Relaxed structures: F-43m CdTe(110) on P4mm PbTiO3(100)

3 cells of CdTe(110) on 6 of PbTiO3(100), with [1-1-2] along [001]; the film is strained by +3.4% and +3.4% in the plane and −2.8% along its normal. The learned potential PET-MAD placed the film on the substrate, for up to three pairs of terminations. DFT then relaxed up to 6 Å on each side of the interface, with the rest of the substrate held and the rest of the film rigid, and the same atoms of each slab alone.

The strained slab of F-43m CdTe(110) alone (30 Cd and 30 Te atoms), relaxed in r2SCAN+rVV10:
60
Lattice="0 8.2659 0 -11.686 0 0 0 0 33.6" pbc="T T F"
Te -5.682 2.351 6.576
Te -1.785 5.106 6.574
Te -9.577 7.863 6.575
Cd -8.35 1.995 7.336
Cd -4.453 4.75 7.336
Cd -0.558 7.505 7.336
Cd -4.752 1.036 8.884
Cd -0.857 3.792 8.883
Cd -8.647 6.546 8.884
Te -1.877 1.1 8.961
Te -9.669 3.853 8.962
Te -5.774 6.609 8.962
Cd -8.636 2.392 11.185
Te -5.755 2.448 11.185
Cd -4.74 5.148 11.185
Te -1.86 5.204 11.185
Cd -0.845 7.903 11.185
Te -9.65 7.959 11.185
Cd -4.74 1.015 13.429
Te -1.86 1.071 13.429
Te -9.65 3.826 13.429
Cd -0.845 3.77 13.429
Cd -8.636 6.525 13.429
Te -5.755 6.581 13.429
Cd -8.636 2.392 15.673
Te -5.755 2.448 15.673
Cd -4.74 5.148 15.673
Te -1.86 5.204 15.673
Cd -0.845 7.903 15.673
Te -9.65 7.959 15.673
Cd -4.74 1.015 17.917
Te -1.86 1.071 17.917
Te -9.65 3.826 17.917
Cd -0.845 3.77 17.917
Cd -8.636 6.525 17.917
Te -5.755 6.581 17.917
Cd -8.636 2.392 20.161
Te -5.755 2.448 20.161
Cd -4.74 5.148 20.161
Te -1.86 5.204 20.161
Cd -0.845 7.903 20.161
Te -9.65 7.959 20.161
Cd -4.74 1.015 22.405
Te -1.86 1.071 22.405
Te -9.65 3.826 22.405
Cd -0.845 3.77 22.405
Cd -8.636 6.525 22.405
Te -5.755 6.581 22.405
Te -5.768 2.477 24.636
Te -1.873 5.232 24.636
Te -9.663 7.988 24.636
Cd -8.645 2.416 24.712
Cd -4.75 5.172 24.712
Cd -0.854 7.927 24.712
Cd -4.447 0.619 26.267
Cd -0.551 3.374 26.267
Cd -8.342 6.129 26.267
Te -1.776 0.971 27.026
Te -9.567 3.726 27.026
Te -5.671 6.482 27.026

The interface (30 Cd, 90 O, 30 Pb, 30 Te and 30 Ti atoms), relaxed in r2SCAN+rVV10:
210
Lattice="0 8.2659 0 -11.686 0 0 0 0 56" pbc="T T F"
O -11.683 2.51 7.409
O -7.788 2.51 7.409
O -3.892 2.51 7.409
O -11.683 6.643 7.409
O -7.788 6.643 7.409
O -3.892 6.643 7.409
O -9.738 0.468 7.519
O -5.842 0.468 7.519
O -1.947 0.468 7.519
O -9.738 4.601 7.519
O -5.842 4.601 7.519
O -1.947 4.601 7.519
Ti -9.741 2.236 7.597
Ti -5.845 2.236 7.597
Ti -1.95 2.236 7.597
Ti -9.741 6.369 7.597
Ti -5.845 6.369 7.597
Ti -1.95 6.369 7.597
Pb -7.791 0.076 9.262
Pb -3.896 0.076 9.262
Pb 0 0.076 9.262
Pb -7.791 4.209 9.262
Pb -3.896 4.209 9.262
Pb 0 4.209 9.262
O -9.738 2.512 9.407
O -5.843 2.512 9.407
O -1.948 2.512 9.407
O -9.738 6.645 9.407
O -5.843 6.645 9.407
O -1.948 6.645 9.407
O -9.74 0.462 11.373
O -5.844 0.462 11.373
O -1.949 0.462 11.373
Ti -9.745 2.227 11.393
Ti -5.849 2.227 11.393
Ti -1.954 2.227 11.393
O -7.79 2.549 11.37
O -3.894 2.549 11.37
O 0.001 2.549 11.37
O -9.74 4.594 11.373
O -5.844 4.594 11.373
O -1.949 4.594 11.373
Ti -9.745 6.36 11.393
Ti -5.849 6.36 11.393
Ti -1.954 6.36 11.393
O -7.79 6.682 11.37
O -3.894 6.682 11.37
O 0.001 6.682 11.37
Pb -7.791 0.016 13.306
Pb -3.895 0.016 13.306
Pb 0 0.016 13.306
O -9.738 2.542 13.306
O -5.843 2.542 13.306
O -1.948 2.542 13.306
Pb -7.791 4.149 13.306
Pb -3.895 4.149 13.306
Pb 0 4.149 13.306
O -9.738 6.676 13.306
O -5.843 6.676 13.306
O -1.948 6.676 13.306
O -9.738 0.443 15.254
O -5.843 0.443 15.254
O -1.948 0.443 15.254
Ti -9.738 2.231 15.254
Ti -5.843 2.231 15.254
Ti -1.948 2.231 15.254
O -7.791 2.542 15.254
O -3.895 2.542 15.254
O 0 2.542 15.254
O -9.738 4.576 15.254
O -5.843 4.576 15.254
O -1.948 4.576 15.254
Ti -9.738 6.364 15.254
Ti -5.843 6.364 15.254
Ti -1.948 6.364 15.254
O -7.791 6.676 15.254
O -3.895 6.676 15.254
O 0 6.676 15.254
Pb -7.791 0.016 17.201
Pb -3.895 0.016 17.201
Pb 0 0.016 17.201
O -9.738 2.542 17.201
O -5.843 2.542 17.201
O -1.948 2.542 17.201
Pb -7.791 4.149 17.201
Pb -3.895 4.149 17.201
Pb 0 4.149 17.201
O -9.738 6.676 17.201
O -5.843 6.676 17.201
O -1.948 6.676 17.201
O -9.738 0.443 19.149
O -5.843 0.443 19.149
O -1.948 0.443 19.149
Ti -9.738 2.231 19.149
Ti -5.843 2.231 19.149
Ti -1.948 2.231 19.149
O -7.791 2.542 19.149
O -3.895 2.542 19.149
O 0 2.542 19.149
O -9.738 4.576 19.149
O -5.843 4.576 19.149
O -1.948 4.576 19.149
Ti -9.738 6.364 19.149
Ti -5.843 6.364 19.149
Ti -1.948 6.364 19.149
O -7.791 6.676 19.149
O -3.895 6.676 19.149
O 0 6.676 19.149
O -5.848 2.548 21.081
O -9.744 2.553 21.086
O -1.94 2.553 21.081
Pb -7.79 4.122 21.065
Pb -3.903 4.12 21.053
Pb -0.004 4.127 21.066
O -9.732 6.681 21.087
O -5.849 6.693 21.081
O -1.95 6.683 21.08
Pb -7.799 8.26 21.061
Pb -3.897 8.261 21.064
Pb 0.001 8.252 21.056
O -3.896 2.557 23.024
O -3.899 6.7 23.04
O 0 6.67 23.034
O -9.771 0.426 23.069
O -5.821 0.431 23.095
O -1.939 0.431 23.07
Ti -9.746 2.209 23.081
Ti -5.841 2.216 23.097
Ti -1.961 2.217 23.081
O -7.795 2.55 23.05
O -0.004 2.588 23.06
O -9.7 4.569 23.102
O -5.872 4.565 23.052
O -1.952 4.555 23.072
Ti -5.856 6.349 23.071
Ti -1.948 6.338 23.08
Ti -9.74 6.352 23.101
O -7.794 6.724 23.059
O -9.742 2.558 24.933
O -5.838 2.594 24.938
O -1.957 2.565 24.938
Pb -7.825 3.964 24.904
Pb -3.899 4.036 24.869
O -5.831 6.687 24.924
O -1.961 6.694 24.927
Pb -7.787 8.105 24.945
Pb -3.922 8.078 24.919
Pb -0.026 8.13 24.867
Pb -0.025 3.925 24.961
O -9.742 6.72 24.96
Te -7.223 6.594 28.142
Te -11.09 1.178 28.154
Te -3.309 3.858 28.251
Cd -9.922 6.963 28.747
Cd -2.095 1.413 28.827
Cd -6.016 4.161 28.836
Te -7.334 2.375 30.529
Cd -10.213 2.469 30.494
Te -11.206 5.173 30.496
Cd -2.391 5.239 30.52
Cd -6.337 7.938 30.451
Te -3.444 7.904 30.518
Te -11.215 1.038 32.755
Cd -2.409 1.093 32.755
Cd -6.305 3.849 32.755
Te -3.424 3.793 32.755
Te -7.319 6.548 32.755
Cd -10.2 6.604 32.755
Te -7.319 2.415 34.999
Cd -10.2 2.471 34.999
Te -11.215 5.171 34.999
Cd -2.409 5.226 34.999
Te -3.424 7.926 34.999
Cd -6.305 7.982 34.999
Te -11.215 1.038 37.243
Cd -2.409 1.093 37.243
Cd -6.305 3.849 37.243
Te -3.424 3.793 37.243
Te -7.319 6.548 37.243
Cd -10.2 6.604 37.243
Te -7.319 2.415 39.487
Cd -10.2 2.471 39.487
Te -11.215 5.171 39.487
Cd -2.409 5.226 39.487
Te -3.424 7.926 39.487
Cd -6.305 7.982 39.487
Te -11.215 1.038 41.731
Cd -2.409 1.093 41.732
Cd -6.305 3.849 41.732
Te -3.424 3.793 41.731
Te -7.319 6.548 41.731
Cd -10.2 6.604 41.732
Te -7.319 2.415 43.975
Cd -10.2 2.471 43.976
Te -11.215 5.171 43.975
Cd -2.409 5.226 43.976
Te -3.424 7.926 43.975
Cd -6.305 7.982 43.976
Te -11.227 1.009 46.207
Te -3.437 3.764 46.207
Te -7.332 6.519 46.207
Cd -2.418 1.07 46.282
Cd -6.314 3.825 46.282
Cd -10.209 6.58 46.282
Cd -6.011 0.112 47.837
Cd -9.906 2.867 47.837
Cd -2.115 5.622 47.837
Te -7.236 2.515 48.596
Te -11.131 5.27 48.596
Te -3.34 8.025 48.596
